Relaxed structures from a DFT study of the aqueous cleavage of the Si-O bond of Si(OH)2-O in the ring Si(OH)2O(Si(OH)2O)3 (a cluster model of SiO2) by H3PO4; 3 further explicit waters

They can include metastable forms and fragments. Learned potentials proposed many of the starting structures.

The reactants' complex (17 H, 19 O, 1 P and 4 Si atoms, singlet), relaxed in B3LYP-D4 in a continuum of water:
41
pbc="F F F"
O -2.758 -1.173 -0.414
Si -2.38 -1.104 1.178
O -3.665 -1.562 2.064
O -1.212 -2.158 1.56
Si 0.352 -2.598 1.601
O 0.434 -3.811 2.682
O 0.86 -3.123 0.147
O 1.244 -1.325 2.097
Si 1.811 0.186 1.88
O 2.526 0.289 0.415
O 2.862 0.609 3.045
O 0.574 1.233 2.022
Si -0.914 1.692 1.556
O -1.466 2.859 2.545
O -0.903 2.285 0.037
O -1.902 0.406 1.54
O -1.161 0.603 -1.911
P 0.137 -0.173 -2.378
O -0.378 -1.155 -3.468
O 1.053 0.82 -3.163
O 0.835 -0.832 -1.232
O -1.84 -2.979 -2.385
O 0.831 4.087 -0.646
O 2.605 2.208 -1.584
H -2.356 -0.496 -0.999
H -4.516 -1.119 1.928
H 1.289 -4.23 2.862
H 0.879 -2.412 -0.54
H 1.99 -0.162 -0.298
H 3.708 0.142 3.116
H -1.418 2.742 3.506
H -0.259 3.024 -0.22
H -1.032 1.298 -1.182
H -0.975 -1.907 -3.098
H 2.744 1.647 -0.786
H -2.574 -3.289 -2.938
H -2.26 -2.508 -1.632
H 0.521 4.667 -1.358
H 1.534 3.523 -1.049
H 1.69 1.362 -2.583
H 3.488 2.434 -1.918

The products' complex (17 H, 19 O, 1 P and 4 Si atoms, singlet), relaxed in B3LYP-D4 in a continuum of water:
41
pbc="F F F"
O 3.087 0.371 3.019
Si 1.834 0.185 2.004
O 1.911 -1.252 1.233
O 1.765 1.387 0.902
Si 0.646 2.231 0.066
O -0.012 3.423 0.953
O 1.444 2.859 -1.211
O -0.493 1.174 -0.382
Si -1.689 0.354 -1.092
O -2.991 0.264 -0.135
O -2.141 1 -2.504
O -1.864 -0.704 2.183
Si -1.095 0.359 3.158
O -1.51 1.891 2.758
O -1.492 0.153 4.724
O 0.51 0.248 2.943
O -0.019 -3.387 -1.053
P 0.053 -2.07 -1.885
O 1.389 -1.359 -1.451
O -0.052 -2.306 -3.343
O -1.121 -1.182 -1.334
O 1.963 0.634 -2.915
O -0.35 0.259 -4.413
O -0.316 -2.845 1.488
H 3.991 0.259 2.687
H 1.794 -1.268 0.252
H -0.612 3.103 1.663
H 1.03 3.561 -1.737
H -2.792 -0.08 0.768
H -1.561 0.818 -3.288
H -2.417 2.201 2.905
H -1.545 -0.741 5.096
H -0.165 -3.26 -0.057
H 1.661 -0.533 -2.027
H -0.32 -3.593 2.106
H -1.389 -1.538 1.926
H 1.878 1.468 -2.407
H -0.299 -0.716 -4.28
H -0.475 0.402 -5.364
H 0.561 -2.405 1.592
H 1.206 0.639 -3.546

An intermediate (17 H, 19 O, 1 P and 4 Si atoms, singlet), relaxed in B3LYP-D4 in a continuum of water:
41
pbc="F F F"
O -0.715 -1.605 -4.355
Si -0.783 -0.73 -2.99
O -0.942 0.85 -3.352
O -1.994 -1.232 -2.016
Si -2.595 -0.811 -0.54
O -4.229 -0.884 -0.563
O -2.133 -1.928 0.563
O -2.081 0.657 -0.166
Si -0.722 1.63 0.212
O -1.309 1.851 1.768
O -0.999 2.594 -1.128
O 0.426 0.452 -0.021
Si 1.346 -0.589 -0.816
O 1.647 -1.89 0.125
O 2.771 0.176 -1.092
O 0.631 -1.025 -2.212
O 2.376 4.099 1.891
P 2.041 2.658 1.312
O 2.144 1.596 2.363
O 3.136 2.482 0.183
O 0.667 2.85 0.675
O -1.114 -0.707 2.854
O 1.387 -0.816 2.633
O -0.25 -3.777 -0.08
H -1.442 -1.561 -4.994
H -1.019 1.513 -2.626
H -4.717 -0.184 -1.022
H -1.491 -2.637 0.307
H -0.789 2.459 2.313
H -0.362 3.316 -1.235
H 1.005 -2.65 0.077
H 3.539 -0.299 -1.445
H 3.208 4.152 2.394
H 0.336 -0.794 2.745
H 3.083 1.619 -0.316
H -1.5 -1.23 2.112
H -1.298 0.23 2.608
H 1.698 0.159 2.502
H 1.566 -1.303 1.783
H -0.204 -4.54 0.518
H -0.322 -4.151 -0.973

An intermediate (17 H, 19 O, 1 P and 4 Si atoms, singlet), relaxed in B3LYP-D4 in a continuum of water:
41
pbc="F F F"
O -0.217 -0.988 4.566
Si 0.022 -1.363 3.002
O 0.081 -2.974 2.814
O -1.157 -0.74 2.057
Si -1.607 -0.169 0.609
O -1.977 -1.443 -0.342
O -2.877 0.863 0.778
O -0.478 0.739 -0.069
Si 0.868 1.552 -0.535
O 1.546 1.222 -2.004
O 1.676 2.436 0.605
O 1.908 0.031 0.066
Si 2.599 -0.321 1.538
O 3.496 0.952 1.993
O 3.493 -1.671 1.412
O 1.429 -0.645 2.607
O -2.575 3.088 -0.69
P -1.46 2.97 -1.795
O -1.616 4.415 -2.429
O -1.663 1.861 -2.766
O -0.065 2.95 -1.114
O 1.247 -1.836 -1.452
O -1.049 -0.812 -2.767
O -0.234 -3.529 0.179
H -0.978 -1.359 5.035
H -0.016 -3.311 1.886
H -1.759 -1.308 -1.307
H -3.764 0.543 1.006
H 1.228 1.776 -2.731
H 1.395 3.359 0.694
H 3.11 1.798 1.678
H 4.284 -1.673 0.852
H -2.741 2.271 -0.142
H -1.05 4.578 -3.203
H -1.021 -2.975 -0.027
H 1.668 -0.789 -0.572
H 0.822 -2.536 -0.901
H -1.397 -1.207 -3.581
H -1.236 0.158 -2.83
H -0.454 -4.429 -0.106
H 0.517 -1.484 -2.012

A reactant or product on its own (11 H, 16 O, 1 P and 4 Si atoms, singlet), relaxed in B3LYP-D4 in a continuum of water:
32
pbc="F F F"
O -2.27 -0.208 0.403
P -1.978 -1.551 -0.172
O -1.014 -2.415 0.689
O -3.218 -2.508 -0.304
O -1.393 -1.456 -1.622
Si -0.277 -0.714 -2.6
O -0.776 0.788 -2.943
O -0.107 -1.588 -3.948
O 1.141 -0.746 -1.821
Si 2.273 0.008 -0.928
O 3.647 0.196 -1.768
O 2.622 -0.851 0.421
O 1.666 1.416 -0.404
Si 0.462 2.225 0.336
O -0.953 1.969 -0.443
O 0.888 3.786 0.259
O 0.341 1.692 1.868
Si -0.014 0.44 2.849
O -1.616 0.252 3.057
O 0.548 -0.951 2.166
O 0.694 0.791 4.269
H -0.392 -1.887 1.292
H -3.913 -2.217 -0.922
H -0.911 1.394 -2.177
H -0.831 -1.655 -4.588
H 3.623 0.482 -2.694
H 3.107 -1.689 0.355
H -1.543 1.247 -0.098
H 0.274 4.469 0.57
H -2.106 0.057 2.226
H 1.4 -0.943 1.662
H 0.626 0.17 5.009
